Relaxed crystal structures

KSn2Se4 (Cm), relaxed in r2SCAN+rVV10:
{"group": "Cm", "cell": {"a": 6.467, "b": 18.955, "c": 7.422, "beta": 96.74}, "sites": [["K", "4b", 0, 0.1553, 0], ["Sn", "2a", 0.4013, 0, 0.5883], ["Sn", "2a", 0.5073, 0, 0.0956], ["Sn", "4b", 0.4854, 0.1889, 0.4078], ["Se", "2a", 0.1757, 0, 0.839], ["Se", "2a", 0.1826, 0, 0.2884], ["Se", "4b", 0.0078, 0.3352, 0.0823], ["Se", "4b", 0.116, 0.188, 0.5051], ["Se", "4b", 0.1788, 0.4027, 0.6167]]}

Ca3SnSe4 (Pm-3m), relaxed in r2SCAN+rVV10:
{"group": "Pm-3m", "cell": {"a": 5.931}, "sites": [["Sn", "1a", 0, 0, 0], ["Ca", "3c", 0, 0.5, 0.5], ["Se", "3d", 0.5, 0, 0], ["Se", "1b", 0.5, 0.5, 0.5]]}

Sr3SnSe4 (R3m), relaxed in r2SCAN+rVV10:
{"group": "R3m", "cell": {"a": 8.81, "c": 10.756}, "sites": [["Sn", "3a", 0, 0, 0.018], ["Sr", "9b", 0.4994, 0.5006, -0.001], ["Se", "9b", 0.511, 0.489, 0.4889], ["Se", "3a", 0, 0, 0.5008]]}

SrSn2Se3 (P-3m1), relaxed in r2SCAN+rVV10:
{"group": "P-3m1", "cell": {"a": 4.311, "c": 10.581}, "sites": [["Sr", "1a", 0, 0, 0], ["Se", "2d", "1/3", "2/3", 0.1731], ["Sn", "2d", "2/3", "1/3", 0.3386], ["Se", "1b", 0, 0, 0.5]]}
